Relaxed structures from a DFT study of Ga on Al's site at the threading edge (a-type) dislocation in AlN (P63mc)

They can include metastable forms and reference structures, such as a clean host or a free molecule. Learned potentials proposed many of the starting structures, and made any amorphous part.

The defect in the dipole's cell (Al339GaN340, charge +1, net moment 1 μB), relaxed in r2SCAN:
680
Lattice="26.4386 0 -0.0002 1.6211 26.9622 -0.0001 0 0 9.9566" pbc="T T T"
Al 21.101 19.146 0.005
Al 18.106 19.386 0.003
Ga 19.889 22.097 0.115
N 8.999 9.065 1.826
N 22.243 16.184 1.841
N 23.618 18.949 1.835
N 22.151 0.147 1.9
N 18.882 0.207 1.901
N 25.446 0.233 1.899
N 2.337 0.404 1.897
N 15.553 0.401 1.898
N 5.661 0.583 1.898
N 12.239 0.588 1.899
N 8.953 0.67 1.9
N 20.544 2.825 1.895
N 23.776 2.82 1.895
N 0.607 2.913 1.896
N 17.294 2.92 1.897
N 3.924 3.083 1.898
N 13.987 3.105 1.899
N 7.284 3.297 1.901
N 10.634 3.314 1.902
N 18.991 5.53 1.892
N 22.171 5.476 1.89
N 25.358 5.505 1.891
N 2.144 5.622 1.897
N 15.782 5.662 1.898
N 5.436 5.838 1.906
N 12.494 5.887 1.907
N 8.993 6.259 1.932
N 20.658 8.191 1.882
N 23.724 8.169 1.881
N 26.784 8.248 1.882
N 17.616 8.308 1.884
N 3.351 8.433 1.88
N 14.635 8.502 1.88
N 6.236 8.722 1.858
N 11.77 8.781 1.855
N 22.206 10.872 1.873
N 25.197 10.906 1.873
N 19.227 10.976 1.876
N 1.708 11.087 1.875
N 16.297 11.186 1.88
N 4.612 11.345 1.872
N 13.393 11.41 1.872
N 7.501 11.613 1.859
N 10.494 11.635 1.859
N 20.745 13.618 1.868
N 23.7 13.555 1.862
N 26.62 13.736 1.87
N 17.851 13.88 1.88
N 3.083 13.997 1.875
N 14.929 14.078 1.877
N 6.005 14.224 1.87
N 8.999 14.313 1.869
N 11.996 14.259 1.871
N 25.119 16.355 1.859
N 19.404 16.57 1.883
N 1.554 16.653 1.875
N 16.467 16.755 1.88
N 4.491 16.864 1.875
N 13.513 16.913 1.877
N 7.486 16.978 1.874
N 10.508 16.993 1.875
N 21.071 19.228 1.88
N 26.375 19.295 1.87
N 18.098 19.413 1.882
N 2.882 19.495 1.877
N 5.912 19.622 1.879
N 15.102 19.561 1.883
N 8.982 19.677 1.88
N 12.055 19.656 1.882
N 24.023 21.762 1.905
N 20.027 21.981 1.949
N 27.363 22.023 1.894
N 4.164 22.198 1.89
N 16.868 22.151 1.893
N 7.362 22.305 1.888
N 10.537 22.334 1.888
N 13.701 22.281 1.89
N 22.113 24.42 1.912
N 25.47 24.498 1.905
N 2.383 24.698 1.896
N 18.728 24.676 1.899
N 5.683 24.867 1.894
N 15.428 24.85 1.896
N 8.941 24.967 1.894
N 12.177 24.962 1.895
Al 22.651 20.466 2.443
Al 18.906 2.02 2.474
Al 22.157 1.961 2.474
Al 25.426 2.035 2.475
Al 2.295 2.195 2.476
Al 15.605 2.198 2.475
Al 5.631 2.381 2.477
Al 12.279 2.392 2.476
Al 8.96 2.482 2.477
Al 20.57 4.626 2.476
Al 23.768 4.619 2.476
Al 0.552 4.707 2.478
Al 17.361 4.72 2.477
Al 3.822 4.867 2.482
Al 14.099 4.895 2.48
Al 7.166 5.076 2.507
Al 10.74 5.106 2.497
Al 19.101 7.327 2.479
Al 22.185 7.271 2.478
Al 25.278 7.299 2.479
Al 1.913 7.412 2.482
Al 16.052 7.456 2.482
Al 4.919 7.603 2.484
Al 13.072 7.65 2.482
Al 7.76 7.905 2.484
Al 10.265 7.941 2.487
Al 20.689 9.981 2.478
Al 23.711 9.956 2.477
Al 26.722 10.04 2.478
Al 17.7 10.105 2.479
Al 3.243 10.231 2.478
Al 14.766 10.306 2.478
Al 6.145 10.504 2.475
Al 11.868 10.556 2.475
Al 9.004 10.766 2.476
Al 22.208 12.646 2.475
Al 25.205 12.682 2.475
Al 19.232 12.761 2.478
Al 1.706 12.879 2.475
Al 16.325 12.99 2.477
Al 4.612 13.136 2.474
Al 13.408 13.199 2.476
Al 7.523 13.367 2.478
Al 10.486 13.387 2.478
Al 23.721 15.306 2.473
Al 20.73 15.381 2.477
Al 26.637 15.516 2.473
Al 17.871 15.684 2.477
Al 3.087 15.79 2.475
Al 14.942 15.871 2.477
Al 6.018 15.999 2.476
Al 11.99 16.034 2.477
Al 9.001 16.083 2.477
Al 22.251 17.894 2.459
Al 25.089 18.115 2.466
Al 1.477 18.446 2.475
Al 19.518 18.387 2.475
Al 16.553 18.546 2.478
Al 4.434 18.648 2.475
Al 13.551 18.697 2.476
Al 7.461 18.759 2.475
Al 10.512 18.774 2.475
Al 25.824 21.028 2.457
Al 18.411 21.181 2.47
Al 2.607 21.266 2.467
Al 15.243 21.346 2.471
Al 5.795 21.403 2.47
Al 12.102 21.441 2.473
Al 8.957 21.461 2.472
Al 23.826 23.577 2.469
Al 20.36 23.721 2.475
Al 27.205 23.805 2.47
Al 17.028 23.941 2.468
Al 4.075 23.982 2.471
Al 7.333 24.093 2.472
Al 10.555 24.124 2.473
Al 13.772 24.072 2.472
Al 22.13 26.264 2.472
Al 25.436 26.312 2.472
Al 2.33 26.489 2.473
Al 18.796 26.467 2.471
Al 15.478 26.648 2.473
Al 5.652 26.659 2.473
Al 8.941 26.764 2.473
Al 12.199 26.761 2.473
N 7.734 7.828 4.343
N 10.289 7.853 4.343
N 9.007 10.734 4.333
N 23.727 15.286 4.346
N 22.236 17.851 4.319
N 25.081 18.098 4.334
N 18.903 2.04 4.386
N 22.157 1.979 4.386
N 25.429 2.06 4.385
N 2.3 2.227 4.386
N 15.602 2.225 4.387
N 5.64 2.414 4.391
N 12.274 2.42 4.391
N 8.961 2.507 4.392
N 20.57 4.637 4.38
N 23.769 4.633 4.38
N 0.552 4.726 4.381
N 17.363 4.734 4.383
N 3.825 4.894 4.387
N 14.101 4.916 4.388
N 7.202 5.123 4.396
N 10.724 5.14 4.396
N 19.104 7.323 4.372
N 22.185 7.272 4.371
N 25.276 7.3 4.371
N 1.906 7.407 4.369
N 16.063 7.445 4.37
N 4.9 7.582 4.363
N 13.097 7.624 4.363
N 23.713 9.949 4.365
N 20.685 9.971 4.366
N 26.73 10.027 4.365
N 17.693 10.087 4.367
N 3.253 10.211 4.365
N 14.76 10.282 4.367
N 6.153 10.476 4.357
N 11.865 10.525 4.355
N 22.205 12.634 4.359
N 19.215 12.739 4.363
N 25.217 12.667 4.358
N 1.723 12.859 4.363
N 16.312 12.967 4.368
N 4.629 13.113 4.362
N 13.396 13.176 4.364
N 7.534 13.345 4.353
N 10.48 13.366 4.353
N 20.711 15.355 4.354
N 26.648 15.498 4.357
N 17.862 15.664 4.37
N 3.098 15.77 4.364
N 14.934 15.853 4.368
N 6.027 15.984 4.362
N 11.984 16.019 4.363
N 9.002 16.071 4.361
N 1.468 18.429 4.365
N 19.513 18.366 4.37
N 16.558 18.536 4.374
N 4.43 18.639 4.369
N 13.552 18.69 4.372
N 7.46 18.755 4.369
N 10.512 18.77 4.369
N 22.612 20.53 4.381
N 25.796 21.035 4.391
N 18.398 21.185 4.38
N 2.593 21.273 4.383
N 15.249 21.349 4.38
N 5.789 21.412 4.379
N 12.106 21.447 4.378
N 8.956 21.469 4.377
N 23.818 23.598 4.399
N 20.354 23.766 4.39
N 27.199 23.829 4.388
N 4.073 24.005 4.384
N 17.03 23.96 4.388
N 7.334 24.113 4.382
N 10.557 24.14 4.382
N 13.776 24.088 4.384
N 22.126 26.281 4.394
N 25.437 26.337 4.389
N 2.332 26.52 4.386
N 18.793 26.499 4.385
N 5.657 26.69 4.386
N 15.476 26.674 4.387
N 8.945 26.789 4.386
N 12.199 26.784 4.387
Al 5.423 5.844 4.944
Al 12.513 5.889 4.941
Al 8.994 6.295 4.865
Al 23.577 18.921 4.94
Al 18.88 0.237 4.963
Al 22.155 0.174 4.962
Al 25.452 0.263 4.962
Al 2.34 0.435 4.963
Al 15.547 0.433 4.964
Al 5.663 0.607 4.962
Al 12.235 0.611 4.962
Al 8.952 0.688 4.961
Al 20.545 2.845 4.962
Al 23.779 2.842 4.962
Al 0.608 2.939 4.962
Al 17.294 2.943 4.961
Al 3.923 3.109 4.961
Al 13.988 3.128 4.96
Al 7.286 3.323 4.955
Al 10.634 3.335 4.955
Al 18.997 5.539 4.961
Al 22.172 5.487 4.962
Al 25.355 5.517 4.961
Al 2.133 5.634 4.958
Al 15.795 5.67 4.956
Al 20.659 8.188 4.964
Al 23.724 8.168 4.964
Al 26.781 8.245 4.964
Al 17.621 8.299 4.965
Al 3.345 8.422 4.965
Al 14.644 8.486 4.965
Al 6.237 8.699 4.959
Al 11.769 8.752 4.958
Al 9.002 9.015 4.952
Al 22.204 10.861 4.966
Al 25.203 10.895 4.966
Al 19.22 10.959 4.967
Al 1.718 11.07 4.965
Al 16.289 11.165 4.965
Al 4.624 11.325 4.963
Al 13.384 11.389 4.964
Al 7.514 11.589 4.963
Al 10.487 11.611 4.964
Al 23.706 13.537 4.966
Al 20.734 13.596 4.968
Al 26.635 13.717 4.964
Al 17.837 13.854 4.964
Al 3.1 13.975 4.963
Al 14.916 14.056 4.966
Al 6.021 14.205 4.964
Al 11.985 14.241 4.966
Al 9.001 14.299 4.964
Al 22.238 16.16 4.964
Al 25.122 16.336 4.962
Al 19.399 16.537 4.964
Al 1.564 16.63 4.964
Al 16.46 16.734 4.97
Al 4.5 16.847 4.966
Al 13.504 16.897 4.968
Al 7.49 16.969 4.966
Al 10.505 16.984 4.966
Al 21.103 19.147 4.973
Al 26.348 19.272 4.966
Al 18.109 19.393 4.979
Al 2.869 19.484 4.969
Al 5.907 19.619 4.968
Al 15.103 19.551 4.971
Al 8.98 19.676 4.967
Al 12.054 19.652 4.968
Al 24.014 21.773 4.959
Al 27.355 22.038 4.964
Al 19.88 22.106 5.045
Al 4.16 22.212 4.966
Al 16.85 22.17 4.974
Al 7.361 22.316 4.965
Al 10.536 22.342 4.965
Al 13.699 22.289 4.967
Al 22.124 24.455 4.969
Al 25.476 24.529 4.964
Al 2.384 24.727 4.965
Al 18.708 24.723 4.973
Al 5.685 24.891 4.964
Al 15.422 24.875 4.966
Al 8.942 24.984 4.964
Al 12.175 24.978 4.964
N 6.236 8.722 6.836
N 11.77 8.781 6.834
N 8.999 9.065 6.804
N 7.501 11.613 6.838
N 10.494 11.635 6.837
N 20.745 13.618 6.846
N 23.699 13.555 6.84
N 26.62 13.736 6.848
N 6.005 14.224 6.848
N 8.999 14.313 6.847
N 11.997 14.259 6.849
N 22.242 16.187 6.819
N 25.118 16.354 6.837
N 23.613 18.945 6.804
N 26.368 19.295 6.848
N 19.991 21.997 6.835
N 22.15 0.146 6.878
N 18.881 0.206 6.879
N 25.446 0.232 6.877
N 2.337 0.404 6.875
N 15.553 0.4 6.876
N 5.661 0.583 6.876
N 12.239 0.588 6.877
N 8.952 0.67 6.878
N 20.544 2.825 6.873
N 23.776 2.82 6.873
N 0.607 2.913 6.874
N 17.294 2.92 6.876
N 3.924 3.083 6.876
N 13.987 3.105 6.877
N 7.284 3.297 6.88
N 10.634 3.314 6.88
N 18.991 5.529 6.871
N 22.171 5.476 6.868
N 25.358 5.505 6.87
N 2.143 5.622 6.875
N 15.782 5.662 6.877
N 5.436 5.838 6.884
N 12.494 5.887 6.885
N 8.993 6.259 6.91
N 20.658 8.191 6.86
N 23.724 8.169 6.86
N 26.783 8.248 6.86
N 17.617 8.308 6.862
N 3.351 8.433 6.858
N 14.635 8.502 6.858
N 22.206 10.872 6.852
N 25.196 10.906 6.851
N 19.227 10.976 6.855
N 1.708 11.087 6.854
N 16.297 11.186 6.858
N 4.612 11.345 6.85
N 13.393 11.41 6.85
N 17.851 13.881 6.859
N 3.082 13.997 6.853
N 14.929 14.078 6.855
N 19.407 16.572 6.861
N 1.553 16.653 6.853
N 16.468 16.755 6.858
N 4.49 16.864 6.853
N 13.513 16.913 6.856
N 7.486 16.978 6.853
N 10.508 16.993 6.854
N 21.077 19.25 6.859
N 18.1 19.412 6.857
N 2.879 19.495 6.855
N 5.911 19.622 6.858
N 15.102 19.561 6.861
N 8.982 19.677 6.859
N 12.055 19.655 6.86
N 24.028 21.762 6.881
N 27.364 22.023 6.871
N 4.164 22.197 6.868
N 16.86 22.153 6.869
N 7.362 22.304 6.866
N 10.537 22.333 6.866
N 13.699 22.281 6.868
N 22.115 24.417 6.888
N 25.471 24.497 6.883
N 2.383 24.698 6.874
N 18.724 24.674 6.878
N 5.683 24.867 6.872
N 15.427 24.851 6.875
N 8.941 24.967 6.872
N 12.176 24.962 6.873
Al 22.251 17.891 7.447
Al 25.087 18.11 7.447
Al 22.675 20.464 7.432
Al 25.829 21.031 7.438
Al 18.411 21.187 7.429
Al 2.608 21.266 7.445
Al 15.241 21.346 7.45
Al 5.795 21.403 7.449
Al 23.828 23.578 7.448
Al 20.358 23.707 7.435
Al 27.206 23.805 7.448
Al 17.024 23.94 7.447
Al 4.075 23.982 7.449
Al 18.906 2.02 7.453
Al 22.157 1.96 7.452
Al 25.426 2.035 7.453
Al 2.295 2.195 7.454
Al 15.605 2.198 7.454
Al 5.631 2.381 7.455
Al 12.279 2.393 7.454
Al 8.96 2.482 7.455
Al 20.57 4.625 7.454
Al 23.768 4.619 7.454
Al 0.552 4.706 7.456
Al 17.361 4.72 7.455
Al 3.822 4.867 7.46
Al 14.099 4.895 7.459
Al 7.166 5.076 7.486
Al 10.74 5.106 7.476
Al 19.101 7.327 7.458
Al 22.185 7.271 7.456
Al 25.278 7.299 7.457
Al 1.913 7.412 7.46
Al 16.052 7.456 7.46
Al 4.919 7.603 7.462
Al 13.072 7.65 7.46
Al 7.76 7.905 7.462
Al 10.265 7.941 7.466
Al 20.689 9.981 7.456
Al 23.711 9.956 7.455
Al 26.722 10.04 7.456
Al 17.701 10.105 7.458
Al 3.243 10.231 7.456
Al 14.766 10.306 7.456
Al 6.145 10.504 7.453
Al 11.868 10.556 7.454
Al 9.004 10.767 7.455
Al 22.208 12.646 7.453
Al 25.205 12.682 7.453
Al 19.232 12.761 7.456
Al 1.705 12.879 7.453
Al 16.325 12.991 7.455
Al 4.611 13.136 7.453
Al 13.408 13.199 7.454
Al 7.522 13.367 7.456
Al 10.486 13.387 7.456
Al 23.721 15.305 7.451
Al 20.73 15.38 7.456
Al 26.637 15.515 7.451
Al 17.872 15.685 7.455
Al 3.086 15.79 7.453
Al 14.943 15.87 7.455
Al 6.017 15.999 7.455
Al 11.99 16.034 7.456
Al 9 16.083 7.455
Al 1.475 18.445 7.453
Al 19.516 18.386 7.456
Al 16.553 18.546 7.456
Al 4.433 18.648 7.453
Al 13.551 18.697 7.454
Al 7.46 18.759 7.453
Al 10.512 18.774 7.453
Al 12.101 21.441 7.451
Al 8.957 21.461 7.451
Al 7.333 24.093 7.45
Al 10.554 24.124 7.451
Al 13.771 24.072 7.451
Al 22.13 26.261 7.45
Al 25.436 26.312 7.45
Al 2.33 26.489 7.452
Al 18.796 26.467 7.451
Al 15.478 26.648 7.451
Al 5.652 26.659 7.451
Al 8.941 26.764 7.452
Al 12.199 26.762 7.452
N 19.105 7.323 9.35
N 22.185 7.272 9.349
N 25.276 7.3 9.349
N 1.906 7.407 9.347
N 16.063 7.445 9.348
N 4.9 7.582 9.342
N 13.097 7.624 9.341
N 7.734 7.828 9.322
N 10.289 7.853 9.321
N 23.713 9.949 9.343
N 20.685 9.971 9.344
N 26.73 10.027 9.343
N 17.693 10.087 9.346
N 3.253 10.211 9.344
N 14.76 10.282 9.346
N 6.153 10.476 9.335
N 11.864 10.525 9.334
N 9.007 10.734 9.311
N 22.205 12.634 9.337
N 19.215 12.739 9.341
N 25.217 12.667 9.336
N 1.723 12.859 9.341
N 16.312 12.967 9.346
N 4.629 13.113 9.341
N 13.396 13.176 9.342
N 7.533 13.345 9.331
N 10.48 13.365 9.331
N 23.727 15.286 9.323
N 20.711 15.354 9.332
N 26.648 15.498 9.335
N 17.862 15.663 9.347
N 3.098 15.77 9.342
N 14.933 15.851 9.346
N 6.027 15.984 9.34
N 11.984 16.019 9.342
N 9.002 16.071 9.339
N 22.236 17.851 9.298
N 25.08 18.098 9.313
N 1.468 18.428 9.342
N 19.513 18.364 9.346
N 4.43 18.639 9.347
N 13.551 18.689 9.35
N 7.46 18.755 9.347
N 10.512 18.77 9.348
N 18.37 21.168 9.339
N 18.903 2.04 9.365
N 22.158 1.979 9.364
N 25.429 2.06 9.363
N 2.3 2.227 9.364
N 15.602 2.225 9.365
N 5.64 2.414 9.369
N 12.274 2.42 9.37
N 8.961 2.507 9.37
N 20.571 4.637 9.358
N 23.769 4.633 9.358
N 0.552 4.726 9.36
N 17.363 4.734 9.361
N 3.825 4.894 9.365
N 14.101 4.916 9.366
N 7.202 5.123 9.375
N 10.724 5.14 9.374
N 16.555 18.532 9.352
N 22.635 20.523 9.36
N 25.802 21.036 9.37
N 2.595 21.273 9.362
N 15.246 21.349 9.359
N 5.79 21.412 9.357
N 12.105 21.447 9.356
N 8.956 21.469 9.355
N 23.822 23.598 9.378
N 20.365 23.79 9.351
N 27.201 23.829 9.366
N 4.073 24.005 9.362
N 17.03 23.96 9.367
N 7.334 24.113 9.36
N 10.557 24.14 9.36
N 13.775 24.088 9.363
N 22.128 26.282 9.372
N 25.437 26.338 9.368
N 2.333 26.52 9.364
N 18.793 26.5 9.364
N 5.657 26.69 9.365
N 15.476 26.674 9.366
N 8.945 26.789 9.365
N 12.199 26.784 9.365
Al 8.994 6.295 9.844
Al 18.881 0.237 9.941
Al 22.156 0.175 9.94
Al 25.452 0.264 9.941
Al 2.34 0.435 9.941
Al 15.547 0.433 9.942
Al 5.663 0.608 9.94
Al 12.235 0.611 9.94
Al 8.952 0.688 9.94
Al 20.545 2.845 9.94
Al 23.779 2.842 9.94
Al 0.608 2.939 9.94
Al 17.294 2.943 9.939
Al 3.923 3.109 9.939
Al 13.988 3.129 9.938
Al 7.286 3.323 9.934
Al 10.634 3.335 9.933
Al 18.997 5.539 9.939
Al 22.172 5.487 9.94
Al 25.355 5.517 9.939
Al 2.133 5.634 9.936
Al 15.795 5.67 9.935
Al 5.423 5.844 9.922
Al 12.513 5.889 9.919
Al 20.659 8.188 9.943
Al 23.724 8.168 9.942
Al 26.781 8.245 9.942
Al 17.621 8.299 9.943
Al 3.345 8.422 9.943
Al 14.644 8.486 9.943
Al 6.237 8.699 9.937
Al 11.769 8.752 9.936
Al 9.002 9.015 9.93
Al 22.204 10.861 9.945
Al 25.203 10.895 9.944
Al 19.22 10.959 9.945
Al 1.718 11.07 9.943
Al 16.289 11.165 9.943
Al 4.624 11.325 9.941
Al 13.384 11.389 9.943
Al 7.514 11.589 9.942
Al 10.487 11.611 9.942
Al 23.706 13.537 9.945
Al 20.734 13.596 9.947
Al 26.635 13.717 9.942
Al 17.837 13.854 9.943
Al 3.1 13.975 9.941
Al 14.915 14.055 9.944
Al 6.021 14.205 9.943
Al 11.985 14.241 9.944
Al 9.001 14.299 9.942
Al 22.238 16.159 9.944
Al 25.122 16.335 9.942
Al 19.398 16.535 9.944
Al 1.565 16.63 9.942
Al 16.459 16.732 9.948
Al 4.5 16.847 9.945
Al 13.504 16.897 9.947
Al 7.49 16.969 9.944
Al 10.505 16.984 9.944
Al 23.578 18.919 9.93
Al 26.35 19.272 9.946
Al 2.87 19.484 9.948
Al 5.907 19.619 9.946
Al 15.102 19.55 9.95
Al 8.98 19.676 9.945
Al 12.053 19.652 9.946
Al 24.019 21.771 9.941
Al 27.357 22.038 9.944
Al 4.16 22.212 9.944
Al 7.361 22.316 9.943
Al 10.536 22.342 9.944
Al 13.698 22.289 9.946
Al 22.13 24.457 9.948
Al 25.478 24.529 9.943
Al 2.385 24.727 9.943
Al 18.708 24.723 9.949
Al 5.685 24.891 9.942
Al 15.422 24.875 9.944
Al 8.942 24.984 9.942
Al 12.175 24.978 9.942
Al 16.847 22.169 9.953
